Relaxed structures: Fm-3m K2O(111) on P-3m1 Sm2O2Se(01-11)

7 cells of K2O(111) on 4 of Sm2O2Se(01-11), with [1-21] along [2-1-10]; the film is strained by +1.3% and −1.5% in the plane and +0.3% along its normal. The learned potential PET-MAD placed the film on the substrate, for up to three pairs of terminations. DFT then relaxed up to 6 Å on each side of the interface, with the rest of the substrate held and the rest of the film rigid, and the same atoms of each slab alone.

The interface (70 K, 83 O, 24 Se and 48 Sm atoms), relaxed in r2SCAN+rVV10:
225
Lattice="7.8536 0 0 3.9268 15.439 0 0 0 50.4" pbc="T T F"
O 3.926 3.087 7.499
O 7.852 3.087 7.499
O 5.889 10.806 7.499
O 9.816 10.806 7.499
Se 1.964 7.395 7.918
Se 5.89 7.395 7.918
Se 3.927 15.115 7.918
Se 7.854 15.115 7.918
Sm 1.962 2.127 8.021
Sm 5.889 2.127 8.021
Sm 3.925 9.847 8.021
Sm 7.852 9.847 8.021
Sm 3.926 5.106 8.377
Sm 7.852 5.106 8.377
Sm 5.889 12.826 8.377
Sm 9.816 12.826 8.377
O 1.963 4.166 9.073
O 5.89 4.166 9.073
O 3.926 11.886 9.073
O 7.853 11.886 9.073
O 1.965 1.567 10.19
O 5.892 1.567 10.19
O 3.928 9.287 10.19
O 7.855 9.287 10.19
Sm 3.926 0.562 10.861
Sm 7.853 0.562 10.861
Sm 5.89 8.282 10.861
Sm 9.817 8.282 10.861
Se 3.925 5.965 11.077
Se 7.852 5.965 11.077
Se 5.889 13.685 11.077
Se 9.816 13.685 11.077
Sm 1.965 3.622 11.218
Sm 5.892 3.622 11.218
Sm 3.928 11.341 11.218
Sm 7.855 11.341 11.218
O 3.929 2.641 11.893
O 7.855 2.641 11.893
O 5.892 10.36 11.893
O 9.819 10.36 11.893
O 3.927 0.104 13.085
O 7.854 0.104 13.085
O 5.89 7.823 13.085
O 9.817 7.823 13.085
Sm 3.927 6.793 13.842
Sm 7.854 6.793 13.842
Sm 5.89 14.512 13.842
Sm 9.817 14.512 13.842
Se 1.963 4.494 13.977
Se 5.89 4.494 13.977
Se 3.927 12.214 13.977
Se 7.854 12.214 13.977
Sm 3.927 2.196 14.112
Sm 7.854 2.196 14.112
Sm 5.89 9.915 14.112
Sm 9.817 9.915 14.112
O 1.963 1.165 14.869
O 5.89 1.165 14.869
O 3.927 8.885 14.869
O 7.854 8.885 14.869
O 3.927 6.325 16.138
O 7.854 6.325 16.138
O 5.89 14.045 16.138
O 9.817 14.045 16.138
Sm 1.963 5.295 16.895
Sm 5.89 5.295 16.895
Sm 3.927 13.014 16.895
Sm 7.854 13.014 16.895
Se 3.927 2.996 17.03
Se 7.854 2.996 17.03
Se 5.89 10.716 17.03
Se 9.817 10.716 17.03
Sm 1.963 0.698 17.165
Sm 5.89 0.698 17.165
Sm 3.927 8.417 17.165
Sm 7.854 8.417 17.165
O 1.963 7.387 17.922
O 5.89 7.387 17.922
O 3.927 15.106 17.922
O 7.854 15.106 17.922
O 1.945 4.845 19.187
O 5.883 4.845 19.188
O 3.938 12.563 19.185
O 7.861 12.559 19.182
Sm 3.913 3.815 19.891
Sm 7.842 3.815 19.911
Sm 5.9 11.531 19.9
Sm 9.826 11.529 19.891
Se 5.889 1.497 20.049
Se 1.956 1.497 20.051
Se 3.929 9.215 20.055
Se 7.853 9.211 20.051
Sm 7.861 14.646 20.243
Sm 1.943 6.926 20.258
Sm 5.883 6.924 20.261
Sm 3.941 14.645 20.256
O 3.908 5.903 20.968
O 7.837 5.889 21.004
O 5.905 13.614 20.978
O 9.83 13.617 20.965
O 3.891 3.282 22.102
O 7.821 3.268 22.138
O 5.922 10.994 22.122
O 9.839 10.996 22.109
Sm 1.96 2.293 22.863
Sm 5.854 2.287 22.854
Sm 3.939 10.046 22.853
Sm 7.867 9.982 22.865
Se 3.939 0.012 23.232
Sm 3.863 5.364 23.216
Sm 5.962 13.064 23.237
Sm 9.847 13.065 23.208
Sm 7.792 5.303 23.278
Se 5.868 7.739 23.321
Se 9.808 7.755 23.306
Se 0.015 0.041 23.351
O 1.922 4.333 23.812
O 5.804 4.323 23.801
O 7.911 12.024 23.806
O 3.975 12.108 23.766
K 0.623 2.351 26.412
K 8.644 6.935 26.407
K 4.619 8.854 26.38
K 4.369 13.441 26.44
K 4.485 0.153 26.451
K 4.757 4.511 26.459
K 8.4 11.282 26.468
O 3.284 2.351 27.347
O 7.301 4.602 27.295
O 3.386 6.765 27.372
O 7.223 9.034 27.381
O 3.187 11.229 27.408
O 7.06 13.416 27.369
O 7.121 0.18 27.513
K 2.022 4.592 28.153
K 5.981 6.786 28.243
K 5.796 11.2 28.223
K 1.897 0.165 28.267
K 5.892 2.348 28.307
K 9.851 9.045 28.264
K 9.729 13.429 28.334
K 3.279 2.386 30.076
K 7.272 4.588 30.063
K 3.321 6.784 30.067
K 7.227 9.026 30.083
K 3.287 11.219 30.114
K 7.171 13.402 30.094
K 7.218 0.172 30.157
O 1.99 0.179 31.015
O 5.915 2.4 31.009
O 1.993 4.583 30.985
O 5.939 6.792 30.99
O 9.849 9.005 31
O 5.898 11.212 31.004
O 9.818 13.406 31.024
K 4.61 0.18 31.911
K 0.683 2.385 31.911
K 4.61 4.591 31.911
K 8.537 6.797 31.911
K 4.61 9.002 31.911
K 8.537 11.208 31.911
K 4.61 13.413 31.911
K 1.993 0.18 33.744
K 5.92 2.386 33.744
K 1.993 4.591 33.744
K 5.92 6.797 33.744
K 9.847 9.002 33.744
K 5.92 11.208 33.744
K 9.847 13.413 33.744
O 4.611 0.18 34.661
O 0.684 2.386 34.661
O 4.611 4.591 34.661
O 8.538 6.797 34.661
O 4.611 9.002 34.661
O 8.538 11.208 34.661
O 4.611 13.413 34.661
K 7.228 0.18 35.577
K 3.301 2.385 35.577
K 7.228 4.591 35.577
K 3.301 6.797 35.577
K 7.228 9.002 35.577
K 3.301 11.208 35.577
K 7.228 13.413 35.577
K 4.611 0.18 37.41
K 0.684 2.386 37.41
K 4.611 4.591 37.41
K 8.538 6.797 37.41
K 4.611 9.002 37.41
K 8.538 11.208 37.41
K 4.611 13.413 37.41
O 7.24 0.177 38.305
O 3.313 2.383 38.305
O 7.24 4.589 38.305
O 3.313 6.794 38.305
O 7.24 9 38.305
O 3.313 11.205 38.305
O 7.24 13.411 38.305
K 2.002 0.176 39.221
K 5.929 2.382 39.221
K 2.002 4.587 39.221
K 5.929 6.793 39.221
K 9.855 8.998 39.221
K 5.929 11.204 39.221
K 9.855 13.41 39.221
K 7.274 0.177 41.046
K 3.347 2.382 41.046
K 7.274 4.588 41.046
K 3.347 6.793 41.046
K 7.274 8.999 41.046
K 3.347 11.204 41.046
K 7.274 13.41 41.046
O 2.032 0.174 41.954
O 5.959 2.38 41.954
O 2.032 4.585 41.954
O 5.959 6.791 41.954
O 9.885 8.996 41.954
O 5.959 11.202 41.954
O 9.885 13.407 41.954
K 4.669 0.173 43.003
K 0.743 2.379 43.003
K 4.669 4.584 43.003
K 8.596 6.79 43.003
K 4.669 8.995 43.003
K 8.596 11.201 43.003
K 4.669 13.406 43.003

The strained slab of Fm-3m K2O(111) alone (70 K and 35 O atoms), relaxed in r2SCAN+rVV10:
105
Lattice="7.8536 0 0 3.9268 15.439 0 0 0 30.24" pbc="T T F"
K 4.542 0.182 6.822
K 0.61 2.388 6.825
K 4.544 4.594 6.824
K 8.464 6.799 6.826
K 4.541 9.005 6.825
K 8.468 11.211 6.824
K 4.536 13.416 6.826
O 7.185 0.183 7.819
O 3.26 2.388 7.819
O 7.185 4.594 7.818
O 3.259 6.8 7.82
O 7.185 9.005 7.819
O 3.258 11.212 7.819
O 7.186 13.417 7.82
K 1.947 0.183 8.721
K 5.868 2.387 8.726
K 1.948 4.593 8.72
K 5.869 6.8 8.725
K 9.799 9.005 8.722
K 5.873 11.212 8.722
K 9.796 13.417 8.726
K 7.221 0.184 10.549
K 7.221 4.595 10.547
K 7.22 9.007 10.549
K 3.293 11.212 10.549
K 3.292 2.39 10.55
K 3.291 6.801 10.55
K 7.218 13.418 10.55
O 1.987 0.184 11.462
O 5.914 2.39 11.463
O 1.987 4.595 11.462
O 5.914 6.801 11.463
O 9.841 9.007 11.462
O 5.914 11.212 11.462
O 9.841 13.418 11.464
K 4.613 0.184 12.378
K 0.686 2.39 12.378
K 4.613 4.595 12.378
K 8.54 6.801 12.378
K 4.613 9.006 12.378
K 8.54 11.212 12.378
K 4.613 13.418 12.378
K 1.996 0.184 14.21
K 5.923 2.39 14.21
K 1.996 4.595 14.21
K 5.923 6.801 14.21
K 9.85 9.007 14.21
K 5.923 11.212 14.21
K 9.85 13.418 14.21
O 4.614 0.184 15.127
O 0.687 2.39 15.127
O 4.614 4.595 15.127
O 8.541 6.801 15.127
O 4.614 9.007 15.127
O 8.541 11.212 15.127
O 4.614 13.418 15.127
K 7.231 0.184 16.043
K 3.304 2.39 16.043
K 7.231 4.595 16.043
K 3.304 6.801 16.043
K 7.231 9.006 16.043
K 3.304 11.212 16.043
K 7.231 13.418 16.043
K 4.614 0.184 17.876
K 0.687 2.39 17.876
K 4.614 4.595 17.876
K 8.541 6.801 17.876
K 4.614 9.007 17.876
K 8.541 11.212 17.876
K 4.614 13.418 17.876
O 7.243 0.182 18.772
O 3.316 2.387 18.772
O 7.243 4.593 18.772
O 3.316 6.798 18.772
O 7.243 9.004 18.772
O 3.316 11.21 18.772
O 7.243 13.415 18.772
K 2.005 0.18 19.687
K 5.932 2.386 19.687
K 2.005 4.592 19.687
K 5.932 6.797 19.687
K 9.858 9.003 19.687
K 5.932 11.208 19.687
K 9.858 13.414 19.687
K 7.277 0.181 21.512
K 3.35 2.387 21.512
K 7.277 4.592 21.512
K 3.35 6.798 21.512
K 7.277 9.003 21.512
K 3.35 11.209 21.512
K 7.277 13.414 21.512
O 2.035 0.178 22.42
O 5.962 2.384 22.42
O 2.035 4.589 22.42
O 5.962 6.795 22.42
O 9.888 9.001 22.42
O 5.962 11.206 22.42
O 9.888 13.412 22.42
K 4.672 0.177 23.469
K 0.746 2.383 23.469
K 4.672 4.588 23.469
K 8.599 6.794 23.469
K 4.672 8.999 23.469
K 8.599 11.205 23.469
K 4.672 13.411 23.469
